Relaxed surfaces of ZnP4O11 (P-1)

Miller indices refer to the conventional cell with roughly a = 9.1 Å, b = 9.2 Å, c = 10.6 Å, alpha = 109.0°, beta = 108.2°, gamma = 90.9°. A slab's termination, or an adsorbate's site, needn't be the most stable one. Unless it was free, the lattice is the bulk crystal's, which may come from another functional.

A (010) slab (88 O, 32 P and 8 Zn atoms), relaxed in r2SCAN with the first 70 atoms held:
128
Lattice="9.141 0 0 3.3118 10.0872 0 0 0 31.7559" pbc="T T F"
O 7.313 2.248 11.349
O 4.958 2.95 11.34
O 6.706 4.759 11.451
O 2.009 4.896 11.681
O 3.757 6.705 11.792
O 10.542 7.407 11.784
P 8.929 7.548 11.994
O 3.294 1.345 12.197
P 2.334 6.216 12.215
P 4.739 7.886 12.331
O 9.584 1.905 12.438
O 8.86 8.997 12.713
O 3.887 8.996 12.8
O 8.547 6.488 12.957
O 5.814 7.321 13.165
Zn 6.824 5.589 13.535
P 3.517 1.328 13.738
O 7.414 0.269 13.788
O 5.013 4.722 13.842
O 2.36 6.334 13.803
O 5.05 0.974 13.918
P 9.372 9.84 13.91
Zn 0.353 0.483 14.004
O 3.45 2.809 14.209
O 7.724 3.891 14.203
O 2.556 0.434 14.382
O 10.082 4.522 14.655
P 4.387 3.934 14.926
P 8.88 3.519 15.037
O 9.408 2.144 15.102
P 1.943 5.597 15.145
O 9.066 8.936 15.153
O 3.221 4.829 15.6
O 7.094 6.341 15.593
O 3.4 9.51 15.727
O 5.172 3.364 16.029
O 10.619 6.532 16.162
O 5.351 8.045 16.156
O 8.647 3.937 16.603
P 6.629 7.276 16.611
O 4.993 0.642 16.653
P 8.833 9.354 16.718
P 4.185 8.939 16.83
O 7.631 8.352 17.101
O 2.704 2.353 17.374
O 5.122 10.064 17.547
O 9.989 8.982 17.553
O 9.351 1.812 17.838
Zn 4.907 2.303 17.752
P 8.341 3.033 17.846
O 3.559 8.152 17.914
P 1.743 1.458 18.018
O 6.987 2.517 17.968
O 6.212 6.539 17.953
Zn 10.889 7.285 18.221
O 2.758 5.552 18.591
O 9.166 6.385 18.799
O 4.685 3.877 18.956
O 8.853 3.876 19.043
O 4.817 0.881 19.318
P 3.833 4.987 19.424
P 6.238 6.658 19.541
O 1.966 1.441 19.558
P 8.784 5.326 19.762
O 7.171 5.466 19.972
O 4.815 6.168 19.963
O 6.564 7.977 20.075
O 11.007 8.114 20.305
O 7.088 0.538 20.407
O 3.614 9.924 20.416
O 3.554 6.457 6.99
O 7.864 3.961 7.277
O 5.552 4.998 7.595
O 8.795 0.839 7.852
P 4.209 5.81 8.105
O 8.542 7.74 8.122
P 6.889 4.49 8.194
O 6.155 9.166 8.759
Zn 8.395 9.492 8.925
P 8.446 0.027 8.999
O 3.528 4.893 9.078
O 7.425 5.718 9.097
P 8.686 6.643 9.106
O 5.042 6.863 9.058
O 3.592 8.786 9.166
O 10.371 9.585 9.25
O 6.394 3.444 9.332
O 9.937 5.924 9.36
P 5.075 8.38 9.38
Zn 1.848 4.152 9.752
O 2.853 2.393 9.988
O 9.313 3.207 10.217
O 4.758 0.699 10.276
O 8.951 0.671 10.414
O 8.317 7.597 10.599
P 3.937 1.825 10.796
P 6.402 3.438 10.907
O 5.387 8.351 10.945
P 8.941 2.07 11.112
P 5.461 0.716 20.644
O 3.185 4.523 20.81
P 11.311 9.435 20.849
P 1.323 0.961 20.96
O 9.396 5.276 21.157
O 5.45 2.115 21.342
O 9.644 2.088 21.48
O 8.4 9.666 21.539
O 2.407 0.393 21.768
Zn 6.725 8.721 22.004
P 3.497 4.493 22.376
O 7.776 6.949 22.396
O 11.319 9.429 22.424
O 7.342 3.288 22.506
O 4.98 4.088 22.59
O 3.53 6.01 22.698
P 9.027 6.231 22.65
O 10.288 7.155 22.659
O 5.044 7.98 22.678
P 5.955 2.759 22.757
Zn 9.318 3.381 22.831
O 2.417 3.707 22.997
O 9.171 5.133 23.634
P 10.824 8.384 23.562
P 4.363 7.063 23.65
O 5.606 1.947 23.904
O 3.02 7.875 24.161
O 9.849 8.912 24.479
O 5.018 6.416 24.766

A (01-1) slab (88 O, 32 P and 8 Zn atoms), relaxed in r2SCAN:
128
Lattice="9.141 0 0 3.454 11.0247 0 0 0 29.8556" pbc="T T F"
O 3.864 9.269 6.881
O 5.579 5.251 7.112
O 2.257 2.164 7.216
P 3.308 9.95 8.03
O 11.256 10.845 7.983
P 5.549 6.032 8.332
O 8.715 8.859 8.311
O 5.154 0.471 8.459
P 2.65 2.632 8.521
O 4.063 6.764 8.46
O 4.073 3.243 8.649
P 8.097 10.141 8.608
O 8.677 4.87 8.706
O 6.593 7.049 8.704
O 10.7 6.937 8.82
O 4.459 10.902 8.754
Zn 8.576 6.821 8.957
Zn 7.203 1.258 9.108
O 8.869 2.328 9.15
O 1.755 3.748 9.23
P 2.897 7.359 9.269
O 3.089 8.92 9.298
O 6.706 10.036 9.274
P 9.297 3.723 9.397
O 2.671 1.463 9.666
O 5.426 5.103 9.675
P 2.079 0.027 9.816
O 6.214 2.733 9.844
P 5.013 3.609 9.922
O 7.321 0.119 10.808
O 3.158 6.933 10.763
O 8.597 7.146 10.91
O 9.141 4.047 10.987
O 4.159 3.543 11.128
O 5.242 10.727 11.203
P 7.656 7.351 12.038
O 6.578 8.346 11.95
P 10.343 10.936 12.19
P 3.345 7.234 12.32
P 9.645 3.615 12.394
O 6.98 5.95 12.439
O 9.933 9.432 12.417
O 5.636 0.773 12.516
O 9.311 2.079 12.471
O 3.78 8.633 12.565
O 1.861 4.005 12.732
O 10.915 7.172 12.803
O 4.05 6.077 12.9
Zn 3.937 3.992 13.021
Zn 5.472 9.638 13.067
O 7.928 0.18 13.295
O 6.14 3.744 13.25
O 8.642 4.363 13.362
O 8.571 7.609 13.363
O 3.681 1.991 13.477
P 7.125 4.798 13.481
P 10.002 8.239 13.481
P 4.45 0.755 13.632
O 7.291 10.437 13.597
P 9.146 1.119 13.792
O 1.163 0.228 13.966
O 10.344 8.67 14.835
O 8.644 1.999 14.857
O 7.069 5.474 14.882
O 5.384 0.81 14.974
O 3.809 4.286 14.998
O 5.563 8.639 15.021
O 2.148 6.057 15.89
P 3.307 5.166 16.063
P 8.003 5.53 16.224
O 8.616 6.873 16.258
P 5.328 1.487 16.375
O 8.772 4.294 16.379
P 5.905 9.07 16.375
O 3.811 1.921 16.494
O 7.336 9.7 16.493
O 6.312 2.54 16.605
O 4.525 6.105 16.561
Zn 8.515 2.293 16.835
Zn 10.434 7.672 16.789
O 8.403 0.208 16.955
O 1.451 2.28 17.124
O 4.991 10.138 17.052
O 6.817 5.512 17.339
O 2.986 8.677 17.291
O 5.473 0.335 17.416
O 3.141 4.205 17.384
O 5.974 7.878 17.438
P 2.808 2.67 17.462
P 3.421 10.075 17.535
P 5.564 6.373 17.666
P 8.251 9.959 17.817
O 9.329 8.964 17.905
O 8.294 2.742 18.728
O 10.665 6.583 18.653
O 3.312 2.238 18.869
O 7.31 10.163 18.945
O 5.132 6.165 19.048
O 3.607 10.377 19.092
P 7.44 2.676 19.934
O 6.239 3.552 20.012
P 10.374 6.258 20.04
O 7.026 1.182 20.181
O 9.782 4.822 20.19
P 3.156 2.562 20.458
O 1.556 2.536 20.626
O 9.2 7.274 20.582
O 3.677 8.39 20.558
P 3.869 9.951 20.587
O 3.584 3.956 20.706
Zn 5.249 5.026 20.747
Zn 7.33 10.489 20.899
O 5.207 10.373 21.036
O 3.776 1.415 21.149
O 2.307 6.407 21.101
O 8.38 3.042 21.206
P 7.81 7.169 21.247
O 9.314 10.261 21.152
P 9.803 3.653 21.335
O 7.299 5.814 21.397
O 11.844 10.545 21.396
P 6.904 0.253 21.523
O 7.192 8.451 21.545
P 3.458 7.36 21.825
O 4.651 6.465 21.872
O 10.196 4.121 22.64
O 6.874 1.033 22.743
O 2.901 8.041 22.975

A (100) slab (88 O, 32 P and 8 Zn atoms), relaxed in r2SCAN:
128
Lattice="9.2055 0 0 -3.4754 10.032 0 0 0 32.7807" pbc="T T F"
O 1.828 0.515 7.104
O 3.795 1.94 7.827
O 6.096 1.077 7.921
O 5.691 3.653 7.879
O 6.546 7.274 8.034
P 2.555 0.927 8.284
P 5.177 2.388 8.335
P 7.184 0.236 8.623
O 3.363 8.85 8.688
O 0.038 9.774 8.9
O 8.38 0.918 9.077
O 1.93 1.608 9.463
P 6.58 7.143 9.478
O 5.196 2.136 9.919
O -1.888 5.765 9.921
Zn 0.357 2.517 10.096
O 1.069 7.796 10.052
O -1.514 8.203 10.119
P -0.061 8.736 10.073
O 7.85 3.372 10.332
O 5.366 7.321 10.348
O 1.233 4.317 10.417
Zn 3.385 7.621 10.351
O 3.468 3.499 10.986
P 7.358 4.624 10.988
P 4.928 3.003 11.226
O 5.745 4.318 11.181
P 2.375 4.627 11.292
O 3.003 5.971 11.313
O -0.027 9.687 11.362
O 3.382 9.158 11.609
O 0.338 1.506 11.825
O -1.279 5.043 12.289
O 5.096 2.125 12.373
O 2.007 4.228 12.823
O -0.869 7.887 12.872
P -0.285 9.241 12.882
P 0.58 0.682 13
P 3.891 9.246 13.002
O 5.521 9.36 13.012
O 2.036 0.289 13.304
O 3.73 7.784 13.647
O 0.861 9.615 13.732
O 5.829 6.31 13.801
O 6.906 0.253 13.932
Zn -1.232 6.26 13.938
P 1.994 5.085 14.144
O 1.061 6.205 14.165
Zn 5.238 1.361 14.293
O 0.168 1.518 14.279
O 3.531 5.453 14.341
P 4.541 6.666 14.374
O 6.512 2.901 14.599
O 3.552 2.346 14.8
O 1.757 4.031 15.268
O -1.12 4.788 15.322
P 7.343 3.545 15.619
O -1.5 7.51 15.614
P 0.169 1.373 15.859
P 2.738 2.887 15.908
O 4.642 7.085 15.87
O 1.597 1.808 16.295
O -0.802 2.509 16.298
O 9.053 0.044 16.376
O 5.458 0.788 16.405
O 2.633 8.356 16.482
O 0.234 9.056 16.486
O 6.394 3.779 16.911
P -0.907 7.977 16.873
P 1.662 9.491 16.921
O 3.331 3.355 17.167
P 3.694 7.319 17.161
O 2.951 6.077 17.459
O 0.074 6.833 17.513
O -1.721 8.519 17.981
O 4.525 7.964 18.182
P 6.496 4.198 18.406
O -1.7 5.411 18.439
O 1.663 9.347 18.502
Zn 5.798 9.503 18.487
O 0.77 4.66 18.616
P -0.163 5.78 18.637
O 7.606 0.579 18.849
Zn 3.063 4.605 18.843
O 0.97 1.249 19.048
O 5.207 4.554 18.98
O 7.307 3.08 19.133
O 3.271 0.543 19.477
P 4.726 0.151 19.78
O 5.516 1.504 19.769
P 7.145 1.618 19.779
P 2.116 1.623 19.899
O 2.7 2.978 19.909
O -0.176 6.637 19.957
O 5.941 8.739 20.408
O 3.11 5.821 20.492
O 1.493 9.358 20.956
O 7.655 1.706 21.172
O 1.858 1.177 21.419
O -1.172 4.893 21.468
P -0.544 6.237 21.488
O 5.291 6.546 21.6
P 6.109 7.861 21.555
P 3.679 6.24 21.793
O -1.637 7.366 21.795
Zn 7.651 3.243 22.43
O 5.67 3.544 22.432
O 0.598 6.548 22.364
O 3.186 7.492 22.449
P 1.892 2.128 22.708
O 3.345 2.662 22.661
O 0.762 3.068 22.729
Zn 1.474 8.347 22.684
O 3.719 5.099 22.86
O 5.841 8.728 22.862
P 4.456 3.722 23.303
O -0.099 9.257 23.318
O 2.656 9.947 23.704
O 1.793 1.091 23.88
O 7.673 2.014 24.093
P 7.328 0.596 24.158
P 5.859 8.477 24.445
P -0.724 9.937 24.497
O 4.491 3.59 24.746
O 5.345 7.211 24.901
O 4.94 9.787 24.859
O -1.964 8.925 24.954
O 3.479 0.318 25.677

A (001) slab (88 O, 32 P and 8 Zn atoms), relaxed in r2SCAN with the first 74 atoms held:
128
Lattice="9.141 0 0 -0.1422 9.2044 0 0 0 33.5929" pbc="T T F"
O 8.331 3.697 11.442
P 3.46 6.657 11.541
O 7.98 1.207 12.047
Zn 3.654 3.185 12.046
O 3.536 0.944 12.095
O 3.924 5.377 12.061
O 7.45 5.977 12.081
Zn 7.719 8.169 12.096
P 7.914 4.698 12.601
O 3.043 7.657 12.7
O 1.843 3.17 12.966
O 5.996 8.396 13.141
P 3.068 9.187 13.145
O 6.912 3.862 13.438
O 0.052 4.855 13.48
O 1.788 0.207 13.752
O 8.73 7.91 13.849
O 4.555 3.218 13.871
P 1.217 3.91 14.083
O 4.002 9.174 14.412
P 5.71 3.87 14.511
P 5.614 8.928 14.47
O 5.478 5.483 14.667
P 0.663 8.493 14.669
O 0.28 2.845 14.886
O 2.002 4.744 15.003
O 6.415 0.87 15.114
O 1.516 7.666 15.545
O 0.124 0.449 15.554
O 5.683 7.748 15.577
O 6.239 3.45 15.822
P 5.171 6.331 15.948
P 0.347 1.886 16.109
O 8.675 5.651 16.42
O 1.881 1.931 16.504
O 3.817 6.265 16.474
Zn 1.738 5.988 16.599
Zn 6.324 1.84 16.994
O 4.245 1.563 17.119
O 6.181 5.896 17.089
O 8.528 2.177 17.172
P 7.715 5.942 17.484
P 2.891 1.497 17.645
O 1.823 4.378 17.771
O 2.379 0.08 18.016
O 6.546 0.161 18.048
O 7.938 7.379 18.039
O 1.647 6.957 18.479
O 6.06 3.084 18.59
O 7.782 4.983 18.707
O 2.584 2.345 18.926
P 7.257 8.539 18.924
P 2.352 3.958 19.082
P 2.305 8.104 19.123
O 3.918 7.858 19.181
P 6.845 3.917 19.51
O 3.507 4.61 19.722
O 8.331 9.122 19.744
O 6.274 7.621 19.841
O 8.01 2.973 20.113
O 1.15 3.966 20.155
P 4.851 7.846 20.448
O 1.924 8.636 20.452
O 6.219 4.658 20.627
O 5.019 0.17 20.893
P 0.148 3.13 20.992
O 0.613 1.85 21.512
O 4.138 2.45 21.532
Zn 4.408 4.642 21.547
O 0.082 6.621 21.546
O 4.526 6.884 21.498
Zn 0.2 8.863 21.497
P 4.602 1.17 22.052
O 8.872 4.13 22.151
O 4.945 5.426 7.036
O 3.628 0.452 7.093
O 7.409 5.04 7.751
P 5.924 5.086 8.041
Zn -0.082 5.63 8.328
P 3.351 0.783 8.461
O 2.219 1.916 8.51
O 5.546 3.517 8.527
O 5.21 8.09 8.481
O 0.791 3.953 8.616
O 0.8 7.251 8.653
O 4.597 1.389 9.353
P 1.536 2.979 9.455
O 5.798 5.817 9.476
O 2.578 8.899 9.451
P 5.588 2.557 9.714
P 5.712 7.43 9.677
O 7.132 2.065 9.775
P 1.416 7.87 9.876
O 0.421 2.018 10.185
O 6.972 7.927 10.315
O 2.531 3.49 10.412
O 2.268 6.63 10.528
O 4.58 7.483 10.857
P 8.217 2.161 10.96
O 0.58 8.432 10.951
O 5.338 3.098 11.063
O 2.724 4.73 22.53
P 8.986 5.667 22.633
O 7.34 8.601 22.642
O 3.482 0.345 22.736
O 5.794 1.198 23.065
O 5.531 4.338 23.181
O 0.948 9.105 23.278
O 7.641 5.81 23.408
P 6.504 9.162 23.717
O 0.93 5.763 23.818
P 2.35 0.397 23.916
P 2.474 5.271 23.879
O 2.264 2.011 24.117
P 6.526 4.849 24.138
O 5.342 8.133 24.142
O 3.465 6.438 24.24
O 7.262 0.577 24.94
O 7.271 3.875 24.977
O 2.516 4.311 25.066
O 5.843 5.912 25.083
P 4.711 7.045 25.132
O 2.71 8.942 25.112
Zn 8.144 2.198 25.265
P 2.139 2.742 25.552
O 0.653 2.788 25.842
O 4.434 7.376 26.5
O 3.117 2.401 26.557

A (11-1) slab (88 O, 32 P and 8 Zn atoms), relaxed in r2SCAN with the first 42 atoms held:
128
Lattice="11.5531 0 0 4.2546 10.8457 0 0 0 26.7599" pbc="T T F"
O 11.472 10.349 11.494
O 8.449 6.989 11.596
O 11.722 2.181 11.698
P 3.946 0.22 11.834
P 7.72 3.691 11.821
O 4.371 5.09 11.786
O 8.521 9.482 11.787
O 2.482 0.399 11.937
O 13.865 9.862 11.922
O 7.012 2.405 11.966
P 12.402 5.574 11.989
O 10.939 5.368 12.104
P 3.809 9.303 12.114
O 3.754 7.834 12.247
O 4.874 0.809 12.809
O 8.218 4.462 12.973
O 13.295 5.766 13.142
O 4.446 10.156 13.131
Zn 6.87 0.87 13.23
Zn 9.458 6.039 13.316
Zn 1.196 1.071 13.358
Zn 3.783 6.239 13.444
O 8.911 1.344 13.532
O 10.462 7.799 13.543
O 2.435 2.647 13.702
O 5.779 6.3 13.865
O 11.154 10.121 14.427
O 11.268 1.741 14.57
P 11.098 8.652 14.56
P 9.805 1.535 14.685
O 3.641 4.704 14.708
O 8.171 6.71 14.738
P 6.707 6.889 14.84
O 12.596 8.093 14.752
O 6.282 2.02 14.889
P 2.933 3.418 14.853
O 6.387 8.473 14.887
O 10.484 4.928 14.976
O 2.204 0.12 15.078
O 3.436 7.605 15.18
O 9.5 0.269 15.648
O 9.249 2.751 15.622
O 4.529 6.271 7.07
O 1.8 1.83 7.211
O 8.706 0.149 7.432
O 9.566 7.672 7.412
Zn 1.035 0.293 7.877
Zn 8.417 6.283 7.854
O 2.485 4.175 8.073
P 2.46 2.74 8.227
P 5.208 6.299 8.339
O 3.897 2.035 8.424
O 12.961 6.835 8.443
O 10.404 9.897 8.437
P 9.445 0.802 8.484
O 9.154 2.414 8.508
O 6.7 6.508 8.452
O 10.942 0.701 8.602
P 9.926 8.543 8.596
O 5.951 9.552 8.644
O 9.287 4.855 8.684
O 6.341 1.848 9.075
O 4.89 5.031 9.275
P 9.585 3.601 9.392
O 4.638 7.494 9.353
P 4.978 1.831 9.549
O 8.537 8.473 9.493
O 11.134 3.508 9.6
P 12.39 7.459 9.609
O 10.814 7.647 9.625
O 1.748 2.307 9.694
P 5.399 8.769 9.783
O 12.93 8.95 9.827
O 8.979 0.519 10.017
O 4.402 0.584 10.319
O 4.646 2.998 10.598
P 12.264 3.019 10.627
O 4.405 9.616 10.617
P 5.142 4.483 10.717
O 8.968 3.486 10.797
O 6.499 8.344 10.815
P 12.762 10.142 10.844
O 6.712 4.566 10.864
O 12.68 6.834 11.017
P 8.089 8.246 10.961
O 12.968 4.35 11.056
P 6.868 9.727 15.715
O 3.929 2.526 15.823
O 1.694 3.667 15.84
P 13.677 7.766 15.801
O 8.44 9.606 15.806
P 5.479 2.502 15.999
O 10.52 8.274 16.018
P 10.001 4.077 16.059
O 5.993 3.99 16.29
O 6.247 6.455 16.357
O 13.261 6.547 16.653
P 9.39 8.9 16.908
O 13.572 8.971 16.858
O 11.097 3.515 17.044
O 8.983 4.797 16.996
O 4.134 10.326 16.997
P 14.158 10.433 16.978
P 5.888 5.233 17.229
O 6.424 9.55 17.192
P 12.665 3.33 17.252
O 5.717 1.794 17.363
O 10.169 10.155 17.497
O 8.709 8.013 17.817
O 1.469 2.072 17.853
O 4.549 5.306 17.871
O 13.037 4.6 18.127
P 12.573 6.14 18.114
O 11.148 6.369 18.076
P 5.143 9.636 18.147
O 9.331 0.183 18.203
O 4.686 8.203 18.205
O 6.961 5.117 18.331
P 5.296 0.538 18.367
O 8.265 2.986 18.466
P 8.464 4.475 18.512
O 3.87 0.448 18.575
Zn 3.711 6.764 18.753
Zn 7.992 1.253 18.974
O 13.466 6.779 19.159
O 5.258 10.434 19.342
O 6.296 0.72 19.488
O 9.141 5.116 19.611

A (10-1) slab (88 O, 32 P and 8 Zn atoms), relaxed in r2SCAN with the first 64 atoms held:
128
Lattice="9.2055 0 0 -3.6167 11.0748 0 0 0 30.1022" pbc="T T F"
O 0.475 7.553 11.168
O 6.617 3.505 11.272
O 5.41 0.643 11.527
O -2.74 10.502 11.936
P 1.698 0.628 12.137
P 3.408 4.345 12.303
O 3.381 5.912 12.439
O 1.879 3.94 12.493
P 0.521 7.81 12.599
O 3.536 10.269 12.596
O 0.735 1.742 12.805
P 6.312 0.379 12.856
O 0.07 9.307 12.86
Zn 5.217 9.267 12.978
O 4.364 3.626 13.141
O 6.623 5.691 13.114
O 1.929 7.772 13.247
Zn 6.604 3.664 13.297
O 2.748 0.439 13.37
O 6.879 1.644 13.352
P 0.873 3.16 13.44
O -0.414 3.835 13.549
O -0.333 6.869 13.517
O -2.377 8.235 13.537
P -1.949 6.844 13.775
P 3.11 6.801 13.781
O 1.525 11.044 13.883
O 4.247 7.703 14.022
P 0.092 10.443 13.963
O 1.693 2.975 14.742
O 2.572 5.861 14.793
O 5.52 10.571 14.769
O 6.351 3.67 15.309
O -0.214 10.034 15.333
O -1.975 6.555 15.36
O 4.676 1.828 16.08
P 5.215 10.162 16.14
O 3.781 9.561 16.22
P 1.666 2.686 16.327
P 5.813 2.73 16.321
O 2.094 1.295 16.565
O 0.05 2.661 16.585
O 0.131 5.695 16.554
P -1.155 6.371 16.662
O 2.044 7.886 16.75
O 6.175 9.091 16.732
Zn 2.319 5.866 16.805
O 6.994 1.759 16.855
O 2.3 3.84 16.988
O 4.559 5.904 16.961
Zn 3.706 0.263 17.124
O 8.853 0.224 17.243
P 2.611 9.151 17.246
O -1.018 7.789 17.297
P 8.403 1.721 17.504
O 1.771 10.336 17.506
O 7.044 5.591 17.609
O 5.542 3.618 17.663
P 5.515 5.186 17.799
P -1.98 8.903 17.965
O -1.159 10.104 18.166
O 3.513 8.888 18.576
O 2.306 6.026 18.83
O 8.448 1.978 18.934
O 5.759 6.102 7.151
O 7.581 1.804 7.416
O 2.855 9.75 7.503
O 4.036 4.716 8.387
P 5.444 5.414 8.38
O 1.134 8.006 8.415
O -1.297 10.134 8.519
P 2.276 8.947 8.562
P 8.18 1.558 8.712
P -1.959 8.854 8.719
O 2.346 3.003 8.826
O -1.417 7.508 8.77
O 0.275 0.843 8.939
O 6.407 4.316 8.904
O 5.717 8.885 8.96
Zn 2.255 1.098 9.104
O 4.547 0.975 9.185
O 3.443 7.912 9.192
P 2.851 4.281 9.358
O 1.917 5.409 9.545
Zn 0.332 6.522 9.47
O -0.832 2.939 9.565
O 7.109 0.786 9.737
O 5.342 6.412 9.667
P 4.8 7.862 9.866
O 2.013 9.851 9.908
P 5.631 0.368 9.972
P 7.432 4.049 10.15
O -0.951 5.28 10.334
O 3.644 4.096 10.771
O 2.477 1.229 11.039
O 4.916 8.23 11.263
O 4.007 1.3 18.839
O 6.446 8.301 19.063
O 5.279 5.435 19.331
O 0.669 4.25 19.769
P 1.492 5.481 19.952
P 3.292 9.162 20.13
P 4.123 1.669 20.236
O 3.293 10.754 20.194
O 3.582 3.119 20.435
O 1.814 8.744 20.365
O 0.55 6.592 20.537
Zn -0.614 3.008 20.632
O 7.006 4.121 20.557
P 6.072 5.249 20.744
O 5.48 1.619 20.91
O 4.376 8.556 20.917
Zn -2.537 8.432 20.998
O 3.206 0.646 21.142
O 2.516 5.214 21.198
O -0.558 8.688 21.163
O 1.135 2.023 21.332
O 6.577 6.528 21.276
P 1.677 0.676 21.383
P 0.743 7.973 21.39
P 6.647 0.583 21.541
O -2.602 10.471 21.583
O 7.789 1.524 21.687
P 3.479 4.116 21.722
O 4.887 4.814 21.716
O 2.451 10.855 22.599
O 1.342 7.726 22.686
O 3.164 3.428 22.951
